Relaxed structures from a DFT study of these cases:
- a single Ir adatom on Ag(111)
- a 2-atom Ir cluster on Ag(111)
- a 3-atom Ir cluster on Ag(111)
- a 4-atom Ir cluster on Ag(111)
- a 5-atom Ir cluster on Ag(111)
- a 6-atom Ir cluster on Ag(111)

They can include metastable forms and reference structures, such as a clean host or a free molecule. Learned potentials proposed many of the starting structures, and made any amorphous part.

A slab (Ag64Ir5, net moment 4.8 μB), relaxed in r2SCAN+rVV10 with the first 32 atoms held:
69
Lattice="11.5315 0 0 5.7657 9.9866 0 0 0 25.6" pbc="T T F"
Ag 1.441 0.832 2
Ag 4.324 0.832 2
Ag 7.207 0.832 2
Ag 10.09 0.832 2
Ag 2.883 3.329 2
Ag 5.766 3.329 2
Ag 8.649 3.329 2
Ag 11.532 3.329 2
Ag 4.324 5.826 2
Ag 7.207 5.826 2
Ag 10.09 5.826 2
Ag 12.973 5.826 2
Ag 5.766 8.322 2
Ag 8.649 8.322 2
Ag 11.532 8.322 2
Ag 14.414 8.322 2
Ag 2.883 1.664 4.354
Ag 5.766 1.664 4.354
Ag 8.649 1.664 4.354
Ag 11.532 1.664 4.354
Ag 4.324 4.161 4.354
Ag 7.207 4.161 4.354
Ag 10.09 4.161 4.354
Ag 12.973 4.161 4.354
Ag 5.766 6.658 4.354
Ag 8.649 6.658 4.354
Ag 11.532 6.658 4.354
Ag 14.414 6.658 4.354
Ag 7.207 9.154 4.354
Ag 10.09 9.154 4.354
Ag 12.973 9.154 4.354
Ag 15.856 9.154 4.354
Ag 4.366 2.466 6.633
Ag 12.944 2.512 6.6
Ag 14.407 5.054 6.62
Ag 8.694 9.963 6.633
Ag 17.239 9.96 6.619
Ag 8.654 0.004 6.716
Ag 7.201 2.504 6.715
Ag 10.081 2.485 6.706
Ag 5.753 4.971 6.729
Ag 8.648 4.992 6.699
Ag 11.536 5.004 6.706
Ag 4.344 7.477 6.72
Ag 7.218 7.508 6.729
Ag 10.079 7.489 6.715
Ag 12.97 7.48 6.717
Ag 11.558 9.969 6.682
Ag 1.41 0.754 8.722
Ag 2.934 3.393 8.723
Ag 4.398 0.787 9.016
Ag 7.232 0.825 9.047
Ag 8.63 3.33 9.044
Ag 11.473 3.359 9.014
Ag 7.202 5.826 9.035
Ag 10.077 5.837 9.045
Ag 11.548 8.3 9.048
Ag 14.423 8.315 9.04
Ag 4.323 5.825 9.105
Ag 5.764 8.322 9.106
Ag 10.095 0.839 9.188
Ag 5.764 3.304 9.196
Ag 12.967 5.813 9.189
Ag 8.667 8.332 9.195
Ir 2.596 0.423 11.119
Ir 12.034 1.625 11.11
Ir 3.812 2.526 11.12
Ir 13.255 3.736 11.109
Ir 2.147 2.084 12.98

A slab (Ag64Ir5, net moment 2.6 μB), relaxed in r2SCAN+rVV10 with the first 32 atoms held:
69
Lattice="11.5315 0 0 5.7657 9.9866 0 0 0 25.6" pbc="T T F"
Ag 1.441 0.832 2
Ag 4.324 0.832 2
Ag 7.207 0.832 2
Ag 10.09 0.832 2
Ag 2.883 3.329 2
Ag 5.766 3.329 2
Ag 8.649 3.329 2
Ag 11.532 3.329 2
Ag 4.324 5.826 2
Ag 7.207 5.826 2
Ag 10.09 5.826 2
Ag 12.973 5.826 2
Ag 5.766 8.322 2
Ag 8.649 8.322 2
Ag 11.532 8.322 2
Ag 14.414 8.322 2
Ag 2.883 1.664 4.354
Ag 5.766 1.664 4.354
Ag 8.649 1.664 4.354
Ag 11.532 1.664 4.354
Ag 4.324 4.161 4.354
Ag 7.207 4.161 4.354
Ag 10.09 4.161 4.354
Ag 12.973 4.161 4.354
Ag 5.766 6.658 4.354
Ag 8.649 6.658 4.354
Ag 11.532 6.658 4.354
Ag 14.414 6.658 4.354
Ag 7.207 9.154 4.354
Ag 10.09 9.154 4.354
Ag 12.973 9.154 4.354
Ag 15.856 9.154 4.354
Ag 0.021 0 6.641
Ag 10.088 2.606 6.574
Ag 14.372 4.927 6.634
Ag 4.309 7.442 6.617
Ag 2.871 0.009 6.744
Ag 5.769 0 6.725
Ag 4.335 2.489 6.706
Ag 7.253 2.466 6.724
Ag 12.936 2.458 6.736
Ag 5.83 4.967 6.667
Ag 11.548 5.032 6.729
Ag 8.651 5.053 6.74
Ag 7.23 7.488 6.68
Ag 10.132 7.527 6.72
Ag 14.39 9.938 6.657
Ag 13.018 7.493 6.764
Ag 10.027 1.044 8.703
Ag 4.279 5.582 8.842
Ir 5.71 8.271 8.802
Ag 2.847 3.2 9.037
Ag 5.793 3.252 9.034
Ir 14.643 8.258 9.02
Ag 4.341 0.779 9.075
Ag 7.277 0.782 9.109
Ag 11.553 3.4 9.08
Ag 8.617 3.453 9.067
Ag 10.124 5.872 9.09
Ag 13.059 5.878 9.119
Ag 8.723 8.308 9.063
Ag 1.342 0.736 9.235
Ag 7.133 5.897 9.231
Ag 11.678 8.326 9.158
Ir 16.294 9.617 10.83
Ir 4.708 7.156 10.882
Ir 6.867 8.338 11.038
Ag 10.044 2.233 11.184
Ag 13.604 9.062 11.299

A slab (Ag64Ir5, net moment 3.6 μB), relaxed in RPBE with the first 32 atoms held:
69
Lattice="11.9102 0 0 5.9551 10.3145 0 0 0 26.4407" pbc="T T F"
Ag 1.488 0.859 2.066
Ag 4.466 0.859 2.066
Ag 7.444 0.859 2.066
Ag 10.421 0.859 2.066
Ag 2.978 3.438 2.066
Ag 5.955 3.438 2.066
Ag 8.933 3.438 2.066
Ag 11.911 3.438 2.066
Ag 4.466 6.017 2.066
Ag 7.444 6.017 2.066
Ag 10.421 6.017 2.066
Ag 13.399 6.017 2.066
Ag 5.955 8.595 2.066
Ag 8.933 8.595 2.066
Ag 11.911 8.595 2.066
Ag 14.887 8.595 2.066
Ag 2.978 1.719 4.497
Ag 5.955 1.719 4.497
Ag 8.933 1.719 4.497
Ag 11.911 1.719 4.497
Ag 4.466 4.298 4.497
Ag 7.444 4.298 4.497
Ag 10.421 4.298 4.497
Ag 13.399 4.298 4.497
Ag 5.955 6.877 4.497
Ag 8.933 6.877 4.497
Ag 11.911 6.877 4.497
Ag 14.887 6.877 4.497
Ag 7.444 9.455 4.497
Ag 10.421 9.455 4.497
Ag 13.399 9.455 4.497
Ag 16.377 9.455 4.497
Ag 4.511 2.574 6.843
Ag 13.371 2.555 6.848
Ag 3.003 5.179 6.814
Ag 13.389 7.792 6.839
Ag 2.971 0.013 6.943
Ag 5.931 0.011 6.893
Ag 10.406 2.546 6.895
Ag 7.439 2.594 6.928
Ag 11.881 5.12 6.865
Ag 5.975 5.158 6.911
Ag 8.966 5.161 6.936
Ag 7.441 7.737 6.907
Ag 10.431 7.7 6.94
Ag 16.352 7.741 6.949
Ag 5.968 10.311 6.926
Ag 14.876 10.28 6.942
Ag 2.993 3.406 9.031
Ag 13.378 6.073 9.017
Ag 10.38 0.785 9.323
Ag 7.445 0.87 9.324
Ag 11.834 3.323 9.308
Ag 8.927 3.435 9.325
Ag 4.607 6.019 9.329
Ag 7.531 6.019 9.316
Ag 5.968 8.6 9.326
Ag 8.936 8.6 9.324
Ag 11.865 8.712 9.296
Ag 4.458 0.899 9.367
Ag 1.471 0.858 9.496
Ag 5.972 3.448 9.497
Ag 10.51 6.011 9.656
Ag 14.857 8.524 9.673
Ir 12.58 4.91 11.431
Ir 14.769 6.178 11.441
Ir 1.902 2.862 11.505
Ir 4.017 4.082 11.505
Ir 12.611 7.378 11.53

A slab (Ag64Ir5, net moment 2.8 μB), relaxed in PBEsol with the first 32 atoms held:
69
Lattice="11.467 0 0 5.7335 9.9307 0 0 0 25.4569" pbc="T T F"
Ag 1.433 0.827 1.989
Ag 4.3 0.827 1.989
Ag 7.167 0.827 1.989
Ag 10.034 0.827 1.989
Ag 2.867 3.31 1.989
Ag 5.734 3.31 1.989
Ag 8.601 3.31 1.989
Ag 11.467 3.31 1.989
Ag 4.3 5.793 1.989
Ag 7.167 5.793 1.989
Ag 10.034 5.793 1.989
Ag 12.901 5.793 1.989
Ag 5.734 8.275 1.989
Ag 8.601 8.275 1.989
Ag 11.467 8.275 1.989
Ag 14.333 8.275 1.989
Ag 2.867 1.655 4.33
Ag 5.734 1.655 4.33
Ag 8.601 1.655 4.33
Ag 11.467 1.655 4.33
Ag 4.3 4.138 4.33
Ag 7.167 4.138 4.33
Ag 10.034 4.138 4.33
Ag 12.901 4.138 4.33
Ag 5.734 6.621 4.33
Ag 8.601 6.621 4.33
Ag 11.467 6.621 4.33
Ag 14.333 6.621 4.33
Ag 7.167 9.103 4.33
Ag 10.034 9.103 4.33
Ag 12.9 9.103 4.33
Ag 15.767 9.103 4.33
Ag 5.709 0.024 6.638
Ag 10.013 2.446 6.639
Ag 4.345 2.479 6.6
Ag 12.872 2.452 6.593
Ag 11.436 4.929 6.618
Ag 2.89 4.993 6.56
Ag 12.889 7.504 6.599
Ag 2.867 0.008 6.694
Ag 7.17 2.494 6.674
Ag 5.758 4.965 6.652
Ag 8.629 4.966 6.69
Ag 7.163 7.449 6.663
Ag 10.034 7.411 6.681
Ag 15.744 7.46 6.692
Ag 5.742 9.922 6.675
Ag 14.322 9.9 6.694
Ag 2.863 3.303 8.694
Ag 12.882 5.836 8.705
Ag 11.401 3.197 8.947
Ag 11.41 8.401 8.924
Ag 7.167 0.834 8.989
Ag 9.996 0.757 8.989
Ag 8.609 3.305 8.991
Ag 4.427 5.786 8.963
Ag 7.243 5.791 8.983
Ag 5.734 8.266 8.994
Ag 8.602 8.274 8.991
Ag 1.411 0.798 9.108
Ag 4.275 0.887 9.052
Ag 5.772 3.308 9.104
Ag 10.11 5.791 9.267
Ag 14.298 8.214 9.279
Ir 1.835 2.684 11.081
Ir 3.927 3.894 11.078
Ir 12.084 4.698 11.054
Ir 14.251 5.956 11.06
Ir 12.12 7.13 11.102

A slab (Ag64Ir5, net moment 4.3 μB), relaxed in RPBE with the first 32 atoms held:
69
Lattice="11.9102 0 0 5.9551 10.3145 0 0 0 26.4407" pbc="T T F"
Ag 1.488 0.859 2.066
Ag 4.466 0.859 2.066
Ag 7.444 0.859 2.066
Ag 10.421 0.859 2.066
Ag 2.978 3.438 2.066
Ag 5.955 3.438 2.066
Ag 8.933 3.438 2.066
Ag 11.911 3.438 2.066
Ag 4.466 6.017 2.066
Ag 7.444 6.017 2.066
Ag 10.421 6.017 2.066
Ag 13.399 6.017 2.066
Ag 5.955 8.595 2.066
Ag 8.933 8.595 2.066
Ag 11.911 8.595 2.066
Ag 14.887 8.595 2.066
Ag 2.978 1.719 4.497
Ag 5.955 1.719 4.497
Ag 8.933 1.719 4.497
Ag 11.911 1.719 4.497
Ag 4.466 4.298 4.497
Ag 7.444 4.298 4.497
Ag 10.421 4.298 4.497
Ag 13.399 4.298 4.497
Ag 5.955 6.877 4.497
Ag 8.933 6.877 4.497
Ag 11.911 6.877 4.497
Ag 14.887 6.877 4.497
Ag 7.444 9.455 4.497
Ag 10.421 9.455 4.497
Ag 13.399 9.455 4.497
Ag 16.377 9.455 4.497
Ag 4.507 2.547 6.847
Ag 13.373 2.593 6.817
Ag 14.879 5.219 6.826
Ag 8.98 10.294 6.847
Ag 17.808 10.291 6.826
Ag 8.943 0.009 6.933
Ag 7.435 2.588 6.929
Ag 10.419 2.568 6.928
Ag 5.941 5.132 6.945
Ag 8.933 5.157 6.909
Ag 11.918 5.165 6.928
Ag 4.487 7.724 6.929
Ag 10.408 7.738 6.929
Ag 13.396 7.722 6.933
Ag 7.459 7.76 6.945
Ag 11.934 10.301 6.899
Ag 1.447 0.764 9
Ag 3.039 3.522 9.001
Ag 4.548 0.812 9.326
Ag 7.479 0.853 9.328
Ag 8.905 3.444 9.322
Ag 11.844 3.476 9.326
Ag 7.44 6.019 9.317
Ag 10.402 6.037 9.322
Ag 11.933 8.568 9.329
Ag 14.895 8.591 9.323
Ag 4.466 6.025 9.387
Ag 5.948 8.592 9.388
Ag 10.445 0.883 9.535
Ag 5.936 3.402 9.538
Ag 13.39 5.985 9.535
Ag 8.954 8.63 9.538
Ir 2.678 0.473 11.446
Ir 12.468 1.693 11.437
Ir 3.906 2.601 11.446
Ir 13.699 3.827 11.438
Ir 2.223 2.154 13.326

A slab (Ag64Ir5, net moment 3.2 μB), relaxed in PBEsol with the first 32 atoms held:
69
Lattice="11.467 0 0 5.7335 9.9307 0 0 0 25.4569" pbc="T T F"
Ag 1.433 0.827 1.989
Ag 4.3 0.827 1.989
Ag 7.167 0.827 1.989
Ag 10.034 0.827 1.989
Ag 2.867 3.31 1.989
Ag 5.734 3.31 1.989
Ag 8.601 3.31 1.989
Ag 11.467 3.31 1.989
Ag 4.3 5.793 1.989
Ag 7.167 5.793 1.989
Ag 10.034 5.793 1.989
Ag 12.901 5.793 1.989
Ag 5.734 8.275 1.989
Ag 8.601 8.275 1.989
Ag 11.467 8.275 1.989
Ag 14.333 8.275 1.989
Ag 2.867 1.655 4.33
Ag 5.734 1.655 4.33
Ag 8.601 1.655 4.33
Ag 11.467 1.655 4.33
Ag 4.3 4.138 4.33
Ag 7.167 4.138 4.33
Ag 10.034 4.138 4.33
Ag 12.901 4.138 4.33
Ag 5.734 6.621 4.33
Ag 8.601 6.621 4.33
Ag 11.467 6.621 4.33
Ag 14.333 6.621 4.33
Ag 7.167 9.103 4.33
Ag 10.034 9.103 4.33
Ag 12.9 9.103 4.33
Ag 15.767 9.103 4.33
Ag 4.344 2.453 6.595
Ag 12.869 2.501 6.559
Ag 14.326 5.029 6.583
Ag 8.648 9.907 6.595
Ag 11.497 9.913 6.643
Ag 17.142 9.905 6.583
Ag 8.604 0.004 6.68
Ag 7.162 2.491 6.678
Ag 10.022 2.47 6.669
Ag 5.721 4.946 6.692
Ag 8.599 4.965 6.663
Ag 11.472 4.981 6.669
Ag 4.321 7.436 6.685
Ag 10.023 7.447 6.678
Ag 12.898 7.441 6.681
Ag 7.177 7.467 6.692
Ag 1.406 0.756 8.664
Ag 2.915 3.37 8.665
Ag 4.378 0.781 8.961
Ag 7.192 0.822 8.993
Ag 8.58 3.314 8.99
Ag 11.401 3.347 8.959
Ag 7.16 5.796 8.98
Ag 10.019 5.807 8.99
Ag 11.484 8.255 8.993
Ag 14.343 8.27 8.986
Ag 10.037 0.838 9.14
Ag 5.731 3.286 9.147
Ag 4.295 5.79 9.051
Ag 12.893 5.784 9.14
Ag 5.734 8.281 9.052
Ag 8.619 8.288 9.146
Ir 2.585 0.412 11.034
Ir 11.957 1.618 11.021
Ir 3.8 2.517 11.034
Ir 13.176 3.729 11.022
Ir 2.134 2.075 12.867

A slab (Ag64Ir6, net moment 0.5 μB), relaxed in r2SCAN+rVV10 with the first 32 atoms held:
70
Lattice="11.5315 0 0 5.7657 9.9866 0 0 0 25.6" pbc="T T F"
Ag 1.441 0.832 2
Ag 4.324 0.832 2
Ag 7.207 0.832 2
Ag 10.09 0.832 2
Ag 2.883 3.329 2
Ag 5.766 3.329 2
Ag 8.649 3.329 2
Ag 11.532 3.329 2
Ag 4.324 5.826 2
Ag 7.207 5.826 2
Ag 10.09 5.826 2
Ag 12.973 5.826 2
Ag 5.766 8.322 2
Ag 8.649 8.322 2
Ag 11.532 8.322 2
Ag 14.414 8.322 2
Ag 2.883 1.664 4.354
Ag 5.766 1.664 4.354
Ag 8.649 1.664 4.354
Ag 11.532 1.664 4.354
Ag 4.324 4.161 4.354
Ag 7.207 4.161 4.354
Ag 10.09 4.161 4.354
Ag 12.973 4.161 4.354
Ag 5.766 6.658 4.354
Ag 8.649 6.658 4.354
Ag 11.532 6.658 4.354
Ag 14.414 6.658 4.354
Ag 7.207 9.154 4.354
Ag 10.09 9.154 4.354
Ag 12.973 9.154 4.354
Ag 15.856 9.154 4.354
Ag 4.334 2.526 6.63
Ag 12.964 2.526 6.63
Ag 8.648 9.949 6.595
Ag 11.584 9.949 6.622
Ag 17.245 9.948 6.622
Ag 8.649 0.019 6.706
Ag 7.185 2.507 6.733
Ag 10.113 2.507 6.734
Ag 5.758 4.992 6.726
Ag 8.647 5.006 6.712
Ag 11.537 4.992 6.725
Ag 14.414 5.042 6.669
Ag 4.338 7.489 6.747
Ag 7.193 7.49 6.736
Ag 10.103 7.491 6.735
Ag 12.959 7.49 6.746
Ag 1.367 0.793 8.742
Ag 4.397 0.791 8.741
Ag 2.885 3.374 8.868
Ag 8.649 3.325 9.043
Ag 7.211 0.834 9.082
Ag 10.085 0.835 9.082
Ag 7.199 5.803 9.084
Ag 10.094 5.803 9.082
Ag 4.349 5.9 9.102
Ag 12.943 5.9 9.101
Ag 8.647 8.257 9.066
Ag 14.414 8.356 9.062
Ag 5.769 3.342 9.189
Ag 11.53 3.344 9.191
Ag 11.509 8.34 9.25
Ag 5.786 8.341 9.251
Ir 1.687 2.008 11.074
Ir 4.09 2.003 11.077
Ir 7.449 9.608 11.209
Ir 9.849 9.604 11.208
Ir 4.082 4.374 11.336
Ir 13.234 4.379 11.334

A slab (Ag64Ir6, net moment 3.3 μB), relaxed in r2SCAN+rVV10 with the first 32 atoms held:
70
Lattice="11.5315 0 0 5.7657 9.9866 0 0 0 25.6" pbc="T T F"
Ag 1.441 0.832 2
Ag 4.324 0.832 2
Ag 7.207 0.832 2
Ag 10.09 0.832 2
Ag 2.883 3.329 2
Ag 5.766 3.329 2
Ag 8.649 3.329 2
Ag 11.532 3.329 2
Ag 4.324 5.826 2
Ag 7.207 5.826 2
Ag 10.09 5.826 2
Ag 12.973 5.826 2
Ag 5.766 8.322 2
Ag 8.649 8.322 2
Ag 11.532 8.322 2
Ag 14.414 8.322 2
Ag 2.883 1.664 4.354
Ag 5.766 1.664 4.354
Ag 8.649 1.664 4.354
Ag 11.532 1.664 4.354
Ag 4.324 4.161 4.354
Ag 7.207 4.161 4.354
Ag 10.09 4.161 4.354
Ag 12.973 4.161 4.354
Ag 5.766 6.658 4.354
Ag 8.649 6.658 4.354
Ag 11.532 6.658 4.354
Ag 14.414 6.658 4.354
Ag 7.207 9.154 4.354
Ag 10.09 9.154 4.354
Ag 12.973 9.154 4.354
Ag 15.856 9.154 4.354
Ag 4.386 2.468 6.618
Ag 12.927 2.474 6.628
Ag 2.924 5.014 6.571
Ag 11.487 4.966 6.625
Ag 12.98 7.556 6.62
Ag 0.015 0.004 6.719
Ag 2.872 0.023 6.732
Ag 7.201 2.507 6.724
Ag 10.066 2.484 6.683
Ag 5.775 4.983 6.712
Ag 8.657 5.006 6.718
Ag 7.21 7.492 6.699
Ag 10.105 7.472 6.731
Ag 15.852 7.503 6.71
Ag 11.514 9.974 6.733
Ag 14.421 9.977 6.723
Ag 2.918 3.296 8.703
Ag 12.968 5.86 8.697
Ag 7.203 0.831 9.044
Ag 10.084 0.826 9.045
Ag 8.634 3.33 9.045
Ag 11.483 3.306 9.009
Ag 7.235 5.839 9.042
Ag 4.384 5.864 9.024
Ag 5.792 8.346 9.041
Ag 8.669 8.336 9.034
Ag 4.328 0.854 9.111
Ag 11.558 8.304 9.119
Ag 1.439 0.864 9.213
Ag 5.764 3.349 9.215
Ag 10.108 5.812 9.205
Ag 14.43 8.319 9.207
Ir 1.765 2.917 11.119
Ir 3.824 4.1 11.12
Ir 12.039 5.093 11.116
Ir 14.095 6.282 11.117
Ir 12.681 4.016 13.188
Ir 3.179 5.186 13.187

A slab (Ag64Ir6, net moment 0.4 μB), relaxed in RPBE with the first 32 atoms held:
70
Lattice="11.9102 0 0 5.9551 10.3145 0 0 0 26.4407" pbc="T T F"
Ag 1.488 0.859 2.066
Ag 4.466 0.859 2.066
Ag 7.444 0.859 2.066
Ag 10.421 0.859 2.066
Ag 2.978 3.438 2.066
Ag 5.955 3.438 2.066
Ag 8.933 3.438 2.066
Ag 11.911 3.438 2.066
Ag 4.466 6.017 2.066
Ag 7.444 6.017 2.066
Ag 10.421 6.017 2.066
Ag 13.399 6.017 2.066
Ag 5.955 8.595 2.066
Ag 8.933 8.595 2.066
Ag 11.911 8.595 2.066
Ag 14.887 8.595 2.066
Ag 2.978 1.719 4.497
Ag 5.955 1.719 4.497
Ag 8.933 1.719 4.497
Ag 11.911 1.719 4.497
Ag 4.466 4.298 4.497
Ag 7.444 4.298 4.497
Ag 10.421 4.298 4.497
Ag 13.399 4.298 4.497
Ag 5.955 6.877 4.497
Ag 8.933 6.877 4.497
Ag 11.911 6.877 4.497
Ag 14.887 6.877 4.497
Ag 7.444 9.455 4.497
Ag 10.421 9.455 4.497
Ag 13.399 9.455 4.497
Ag 16.377 9.455 4.497
Ag 4.472 2.607 6.842
Ag 13.394 2.607 6.842
Ag 8.932 10.282 6.812
Ag 11.961 10.273 6.824
Ag 17.815 10.273 6.824
Ag 8.933 0.009 6.906
Ag 7.414 2.589 6.943
Ag 10.452 2.589 6.943
Ag 5.944 5.155 6.94
Ag 8.932 5.167 6.911
Ag 11.922 5.155 6.94
Ag 14.888 5.208 6.885
Ag 4.489 7.725 6.978
Ag 7.437 7.744 6.953
Ag 10.428 7.744 6.952
Ag 13.376 7.725 6.978
Ag 1.388 0.817 9.019
Ag 4.566 0.817 9.018
Ag 2.978 3.49 9.146
Ag 7.462 0.857 9.347
Ag 10.403 0.857 9.347
Ag 8.933 3.435 9.31
Ag 7.445 5.997 9.346
Ag 10.42 5.997 9.345
Ag 14.888 8.616 9.342
Ag 4.508 6.081 9.432
Ag 13.357 6.081 9.432
Ag 8.933 8.551 9.384
Ag 5.955 3.451 9.506
Ag 11.912 3.452 9.507
Ag 5.991 8.623 9.585
Ag 11.875 8.622 9.584
Ir 1.768 2.075 11.389
Ir 4.192 2.073 11.389
Ir 7.72 9.983 11.555
Ir 10.148 9.982 11.555
Ir 4.184 4.464 11.687
Ir 13.688 4.465 11.687

A slab (Ag64Ir6, net moment 0.3 μB), relaxed in PBEsol with the first 32 atoms held:
70
Lattice="11.467 0 0 5.7335 9.9307 0 0 0 25.4569" pbc="T T F"
Ag 1.433 0.827 1.989
Ag 4.3 0.827 1.989
Ag 7.167 0.827 1.989
Ag 10.034 0.827 1.989
Ag 2.867 3.31 1.989
Ag 5.734 3.31 1.989
Ag 8.601 3.31 1.989
Ag 11.467 3.31 1.989
Ag 4.3 5.793 1.989
Ag 7.167 5.793 1.989
Ag 10.034 5.793 1.989
Ag 12.901 5.793 1.989
Ag 5.734 8.275 1.989
Ag 8.601 8.275 1.989
Ag 11.467 8.275 1.989
Ag 14.333 8.275 1.989
Ag 2.867 1.655 4.33
Ag 5.734 1.655 4.33
Ag 8.601 1.655 4.33
Ag 11.467 1.655 4.33
Ag 4.3 4.138 4.33
Ag 7.167 4.138 4.33
Ag 10.034 4.138 4.33
Ag 12.901 4.138 4.33
Ag 5.734 6.621 4.33
Ag 8.601 6.621 4.33
Ag 11.467 6.621 4.33
Ag 14.333 6.621 4.33
Ag 7.167 9.103 4.33
Ag 10.034 9.103 4.33
Ag 12.9 9.103 4.33
Ag 15.767 9.103 4.33
Ag 4.309 2.512 6.594
Ag 12.893 2.513 6.594
Ag 14.334 5.014 6.631
Ag 8.6 9.895 6.557
Ag 11.518 9.894 6.583
Ag 17.15 9.894 6.584
Ag 8.6 0.019 6.664
Ag 7.145 2.494 6.692
Ag 10.057 2.494 6.692
Ag 5.726 4.964 6.684
Ag 8.6 4.978 6.671
Ag 11.473 4.964 6.684
Ag 4.313 7.448 6.702
Ag 7.154 7.449 6.693
Ag 10.046 7.45 6.693
Ag 12.887 7.449 6.702
Ag 1.361 0.789 8.696
Ag 4.371 0.787 8.695
Ag 2.868 3.355 8.827
Ag 7.171 0.831 9.019
Ag 10.029 0.832 9.019
Ag 8.601 3.307 8.98
Ag 7.16 5.771 9.019
Ag 10.039 5.771 9.018
Ag 4.325 5.867 9.041
Ag 12.873 5.868 9.04
Ag 8.6 8.214 9.009
Ag 14.334 8.311 8.997
Ag 5.734 3.324 9.135
Ag 11.469 3.325 9.137
Ag 5.753 8.294 9.181
Ag 11.447 8.294 9.18
Ir 1.673 1.991 11.019
Ir 4.069 1.989 11.017
Ir 7.4 9.542 11.131
Ir 9.802 9.54 11.132
Ir 4.062 4.354 11.258
Ir 13.154 4.358 11.254

A slab (Ag64Ir6, net moment 3 μB), relaxed in RPBE with the first 32 atoms held:
70
Lattice="11.9102 0 0 5.9551 10.3145 0 0 0 26.4407" pbc="T T F"
Ag 1.488 0.859 2.066
Ag 4.466 0.859 2.066
Ag 7.444 0.859 2.066
Ag 10.421 0.859 2.066
Ag 2.978 3.438 2.066
Ag 5.955 3.438 2.066
Ag 8.933 3.438 2.066
Ag 11.911 3.438 2.066
Ag 4.466 6.017 2.066
Ag 7.444 6.017 2.066
Ag 10.421 6.017 2.066
Ag 13.399 6.017 2.066
Ag 5.955 8.595 2.066
Ag 8.933 8.595 2.066
Ag 11.911 8.595 2.066
Ag 14.887 8.595 2.066
Ag 2.978 1.719 4.497
Ag 5.955 1.719 4.497
Ag 8.933 1.719 4.497
Ag 11.911 1.719 4.497
Ag 4.466 4.298 4.497
Ag 7.444 4.298 4.497
Ag 10.421 4.298 4.497
Ag 13.399 4.298 4.497
Ag 5.955 6.877 4.497
Ag 8.933 6.877 4.497
Ag 11.911 6.877 4.497
Ag 14.887 6.877 4.497
Ag 7.444 9.455 4.497
Ag 10.421 9.455 4.497
Ag 13.399 9.455 4.497
Ag 16.377 9.455 4.497
Ag 4.529 2.551 6.824
Ag 13.354 2.559 6.841
Ag 11.87 5.129 6.839
Ag 3.016 5.177 6.785
Ag 13.408 7.803 6.825
Ag 0.02 0.008 6.933
Ag 2.965 0.029 6.949
Ag 7.433 2.594 6.94
Ag 10.404 2.57 6.903
Ag 5.958 5.148 6.935
Ag 8.948 5.172 6.933
Ag 7.448 7.739 6.908
Ag 10.44 7.713 6.949
Ag 16.371 7.743 6.934
Ag 11.894 10.303 6.943
Ag 14.896 10.298 6.94
Ag 3.023 3.398 8.98
Ag 13.391 6.069 8.976
Ag 10.413 0.847 9.323
Ag 7.443 0.861 9.327
Ag 8.912 3.44 9.323
Ag 11.869 3.419 9.32
Ag 7.483 6.034 9.317
Ag 4.525 6.054 9.339
Ag 5.989 8.627 9.317
Ag 8.956 8.61 9.317
Ag 4.476 0.88 9.395
Ag 11.937 8.586 9.403
Ag 10.466 5.996 9.549
Ag 1.493 0.916 9.556
Ag 5.935 3.468 9.565
Ag 14.903 8.57 9.557
Ir 1.839 3.044 11.455
Ir 3.916 4.24 11.46
Ir 12.476 5.25 11.453
Ir 14.551 6.451 11.458
Ir 13.118 4.152 13.553
Ir 3.266 5.34 13.556

A slab (Ag64Ir6, net moment 2.3 μB), relaxed in PBEsol with the first 32 atoms held:
70
Lattice="11.467 0 0 5.7335 9.9307 0 0 0 25.4569" pbc="T T F"
Ag 1.433 0.827 1.989
Ag 4.3 0.827 1.989
Ag 7.167 0.827 1.989
Ag 10.034 0.827 1.989
Ag 2.867 3.31 1.989
Ag 5.734 3.31 1.989
Ag 8.601 3.31 1.989
Ag 11.467 3.31 1.989
Ag 4.3 5.793 1.989
Ag 7.167 5.793 1.989
Ag 10.034 5.793 1.989
Ag 12.901 5.793 1.989
Ag 5.734 8.275 1.989
Ag 8.601 8.275 1.989
Ag 11.467 8.275 1.989
Ag 14.333 8.275 1.989
Ag 2.867 1.655 4.33
Ag 5.734 1.655 4.33
Ag 8.601 1.655 4.33
Ag 11.467 1.655 4.33
Ag 4.3 4.138 4.33
Ag 7.167 4.138 4.33
Ag 10.034 4.138 4.33
Ag 12.901 4.138 4.33
Ag 5.734 6.621 4.33
Ag 8.601 6.621 4.33
Ag 11.467 6.621 4.33
Ag 14.333 6.621 4.33
Ag 7.167 9.103 4.33
Ag 10.034 9.103 4.33
Ag 12.9 9.103 4.33
Ag 15.767 9.103 4.33
Ag 2.91 4.987 6.53
Ag 4.364 2.454 6.581
Ag 10.011 2.471 6.646
Ag 12.856 2.461 6.591
Ag 11.424 4.939 6.588
Ag 12.908 7.515 6.583
Ag 0.017 0.004 6.681
Ag 2.859 0.023 6.694
Ag 7.163 2.493 6.686
Ag 5.744 4.955 6.676
Ag 8.611 4.979 6.68
Ag 10.05 7.433 6.694
Ag 7.172 7.452 6.662
Ag 15.764 7.462 6.675
Ag 11.451 9.92 6.696
Ag 14.341 9.923 6.685
Ag 2.903 3.283 8.648
Ag 12.901 5.827 8.644
Ag 7.165 0.828 8.989
Ag 10.03 0.822 8.987
Ag 8.588 3.313 8.987
Ag 11.423 3.289 8.96
Ag 4.36 5.832 8.976
Ag 7.198 5.808 8.984
Ag 5.762 8.301 8.984
Ag 8.623 8.291 8.979
Ag 4.305 0.853 9.058
Ag 11.497 8.259 9.066
Ag 1.435 0.86 9.157
Ag 5.735 3.329 9.16
Ag 10.055 5.782 9.15
Ag 14.351 8.275 9.153
Ir 1.763 2.889 11.04
Ir 3.817 4.069 11.042
Ir 11.967 5.074 11.037
Ir 14.018 6.261 11.04
Ir 12.608 3.992 13.098
Ir 3.171 5.158 13.098
